Relaxed point defects in V5Al2C3 (R-3m)

Each is one defect in a periodic cell, named by the atoms that it adds and removes. Nearby atoms may have rearranged, and its site needn't be the most stable one. Unless it was free, the lattice is the bulk crystal's, which may come from another functional.

Cu in place of one V atom (Al18C27CuV44), relaxed in r2SCAN:
90
Lattice="-2.8987 3.3471 15.473 -7.2467 -4.1839 15.473 -1.4493 -0.8368 30.946" pbc="T T T"
V -2.9 -1.674 6.619
V -1.449 0.838 6.621
C -1.449 -0.837 7.737
Al -2.898 -1.673 11.021
Al -1.444 0.835 10.99
V -4.349 -2.511 13.179
V -2.883 -0.015 13.186
C -5.797 -3.347 14.242
C -4.348 -0.838 14.242
C -1.468 -0.847 14.248
C -2.892 1.669 14.232
V -7.244 -4.182 15.466
V -5.785 -1.68 15.5
V -2.912 -1.681 15.5
V -4.348 0.834 15.466
C -4.349 -2.511 16.727
C -2.901 -0.002 16.713
V -5.798 -3.348 17.783
V -4.348 -0.837 17.783
V -1.446 -0.835 17.776
V -2.893 1.67 17.769
Al -7.249 -4.185 19.938
Al -5.801 -1.671 19.94
Al -2.895 -1.672 19.939
Al -4.349 0.838 19.936
V -5.797 -3.347 22.094
V -7.247 -0.834 22.092
V -4.345 -0.837 22.093
V -1.449 -0.837 22.092
V -2.898 1.673 22.094
C -7.247 -2.51 23.21
C -4.347 -2.51 23.211
C -5.798 0 23.209
C -2.898 -0.001 23.211
V -7.247 -4.184 24.333
V -5.797 -1.671 24.323
V -2.899 -1.674 24.334
V -4.351 0.834 24.323
Al -5.803 -3.35 26.463
Al -7.246 -0.837 26.494
Al -4.352 -0.834 26.487
Al -1.444 -0.834 26.487
Al -2.898 1.68 26.463
Cu -7.247 -4.184 28.442
V -2.898 -1.673 28.647
V -8.675 -1.681 28.659
V -5.818 -1.68 28.659
V -4.353 0.858 28.659
C -7.247 -2.49 29.722
C -4.356 -2.515 29.705
C -5.799 0.001 29.715
C -2.899 0.008 29.705
V -8.694 -3.348 30.938
V -5.8 -3.348 30.938
V -4.351 -0.835 30.939
V -7.247 -0.823 30.973
C -7.247 -4.184 32.167
C -8.696 -1.67 32.187
C -5.798 -1.67 32.187
C -2.899 -1.674 32.176
C -4.351 0.836 32.186
V -7.247 -2.514 33.249
V -4.353 -2.513 33.241
V -2.899 0.006 33.242
V -5.797 0 33.256
Al -8.695 -3.348 35.407
Al -5.798 -3.348 35.405
Al -7.246 -0.841 35.413
Al -4.347 -0.838 35.409
V -7.244 -2.511 37.565
V -5.796 0.002 37.566
C -7.246 -4.184 38.682
C -8.696 -1.674 38.683
C -5.797 -1.674 38.682
C -4.349 0.838 38.684
V -8.693 -3.35 39.797
V -5.798 -3.348 39.805
V -7.244 -0.838 39.796
V -4.352 -0.838 39.796
Al -7.247 -2.51 41.967
Al -5.797 -0.005 41.96
V -8.691 -3.325 44.132
V -7.263 -0.852 44.132
C -8.679 -1.684 45.195
V -10.145 -2.508 46.411
C -8.693 -3.348 47.66
C -7.244 -0.839 47.66
V -8.7 -1.672 48.722
Al -10.146 -2.51 50.88
V -10.147 -2.507 55.27

Cu in place of one Al atom (Al17C27CuV45), relaxed in r2SCAN:
90
Lattice="-2.8987 3.3471 15.473 -7.2467 -4.1839 15.473 -1.4493 -0.8368 30.946" pbc="T T T"
V 0 0 -0.003
V -2.903 -1.676 6.624
V -1.444 0.834 6.63
C -1.452 -0.838 7.738
Al -2.897 -1.673 11.01
Al -1.45 0.837 11.01
V -4.347 -2.51 13.169
V -2.898 -0.001 13.17
C -5.797 -3.347 14.237
C -4.346 -0.838 14.241
C -1.451 -0.838 14.24
C -2.899 1.673 14.237
V -5.797 -1.673 15.474
V -2.899 -1.674 15.481
V -4.349 0.836 15.475
V -1.449 0.836 15.474
C -4.35 -2.511 16.72
C -2.898 0.003 16.721
V -5.802 -3.35 17.764
V -4.352 -0.835 17.786
V -1.446 -0.835 17.786
V -2.899 1.679 17.764
Al -5.835 -1.732 19.935
Al -2.899 -1.674 19.935
Al -4.317 0.898 19.935
Cu -7.247 -4.184 19.952
V -5.803 -3.35 22.103
V -7.247 -0.832 22.097
V -4.352 -0.834 22.08
V -1.445 -0.834 22.08
V -2.899 1.679 22.103
C -7.247 -2.507 23.211
C -4.35 -2.511 23.197
C -5.796 -0.001 23.21
C -2.899 0.002 23.197
V -7.247 -4.184 24.327
V -5.794 -1.674 24.326
V -2.899 -1.674 24.316
V -4.346 0.834 24.326
Al -5.796 -3.347 26.484
Al -7.246 -0.837 26.482
Al -4.346 -0.838 26.482
Al -1.452 -0.838 26.482
Al -2.899 1.673 26.483
V -7.247 -4.184 28.642
V -8.696 -1.673 28.641
V -5.797 -1.672 28.642
V -2.899 -1.674 28.642
V -4.348 0.837 28.643
C -7.247 -2.51 29.71
C -4.349 -2.511 29.711
C -5.798 0.002 29.714
C -2.899 0 29.71
V -5.797 -3.347 30.945
V -7.246 -0.837 30.947
V -4.349 -0.837 30.948
V -2.899 1.675 30.947
C -7.248 -4.185 32.183
C -8.693 -1.675 32.181
C -5.797 -1.672 32.183
C -2.902 -1.675 32.181
C -4.346 0.836 32.194
V -7.245 -2.512 33.246
V -4.351 -2.512 33.246
V -2.894 -0.003 33.237
V -5.798 -0.005 33.259
Al -8.728 -3.286 35.408
Al -5.798 -3.347 35.409
Al -7.317 -0.84 35.408
Al -4.279 -0.84 35.408
V -7.242 -2.513 37.57
V -5.797 -0.005 37.553
C -7.248 -4.185 38.683
C -8.693 -1.675 38.684
C -5.798 -1.672 38.683
C -4.346 0.836 38.67
V -8.698 -3.35 39.799
V -5.798 -3.347 39.799
V -7.245 -0.833 39.799
V -4.35 -0.834 39.799
Al -7.247 -2.509 41.955
Al -5.797 0.002 41.955
V -8.696 -3.347 44.114
V -7.245 -0.837 44.115
C -8.696 -1.674 45.183
C -8.696 -3.343 47.654
C -7.245 -0.838 47.656
V -8.697 -1.671 48.719
Al -10.108 -2.569 50.881
V -10.149 -2.511 55.272

Cu in place of one C atom (Al18C26CuV45), relaxed in r2SCAN:
90
Lattice="-2.8987 3.3471 15.473 -7.2467 -4.1839 15.473 -1.4493 -0.8368 30.946" pbc="T T T"
V -2.892 -1.67 6.629
V -1.445 0.835 6.628
C -1.446 -0.835 7.746
Al -2.9 -1.674 11.001
Al -1.441 0.836 11.004
V -2.903 -0.006 13.135
V -4.345 -2.509 13.162
C -5.794 -3.345 14.223
C -4.346 -0.836 14.223
C -1.45 -0.837 14.23
C -2.905 1.68 14.2
V -1.543 0.894 15.367
V -7.238 -4.179 15.467
V -2.889 -1.668 15.458
V -4.345 0.83 15.467
C -4.345 -2.509 16.696
C -2.899 0.006 16.688
V -5.774 -3.334 17.797
V -4.345 -0.859 17.797
V -2.888 1.671 17.762
V -1.676 -0.967 17.897
Al -7.233 -4.176 19.937
Al -4.346 0.827 19.938
Al -5.747 -1.699 20.009
Al -2.943 -1.699 20.009
V -5.799 -3.348 22.119
V -7.243 -0.835 22.094
V -4.345 -0.829 22.119
V -1.446 -0.835 22.094
V -2.898 1.678 22.101
C -7.247 -2.507 23.218
C -4.346 -2.509 23.226
C -5.798 0.004 23.219
C -2.892 0.004 23.219
V -7.246 -4.184 24.333
V -5.799 -1.671 24.335
V -2.893 -1.67 24.334
V -4.346 0.84 24.333
Al -5.8 -3.349 26.477
Al -7.245 -0.83 26.475
Al -4.345 -0.835 26.47
Al -1.446 -0.835 26.47
Al -2.895 1.681 26.477
V -8.69 -1.662 28.609
V -5.798 -1.662 28.609
V -2.896 -1.672 28.613
V -4.355 0.836 28.608
V -7.244 -4.182 28.654
C -7.244 -2.505 29.703
C -4.336 -2.504 29.672
C -5.795 0.001 29.696
C -2.896 -0.009 29.673
V -5.699 -3.29 30.84
V -2.896 1.564 30.84
V -7.244 -0.843 30.932
V -4.352 -0.831 30.94
C -8.699 -1.672 32.162
C -5.789 -1.672 32.162
C -2.896 -1.672 32.179
C -4.343 0.834 32.161
Cu -7.243 -4.182 32.4
V -4.354 -2.514 33.234
V -2.896 0.01 33.235
V -5.815 0.014 33.27
V -7.245 -2.244 33.37
Al -8.705 -3.339 35.418
Al -5.784 -3.34 35.418
Al -4.355 -0.83 35.411
Al -7.244 -0.781 35.482
V -7.243 -2.508 37.567
V -5.788 -0.001 37.592
C -7.244 -4.182 38.681
C -8.693 -1.676 38.691
C -5.794 -1.676 38.692
C -4.341 0.84 38.692
V -8.691 -3.347 39.803
V -5.797 -3.347 39.802
V -7.245 -0.84 39.808
V -4.344 -0.837 39.806
Al -7.24 -2.512 41.948
Al -5.794 0.002 41.944
V -8.683 -3.348 44.082
V -7.237 -0.843 44.082
C -8.69 -1.674 45.176
V -7.251 -2.505 46.405
C -8.696 -3.351 47.635
C -7.241 -0.831 47.635
V -8.465 -1.805 48.843
Al -10.143 -2.522 50.891
V -10.143 -2.507 55.276
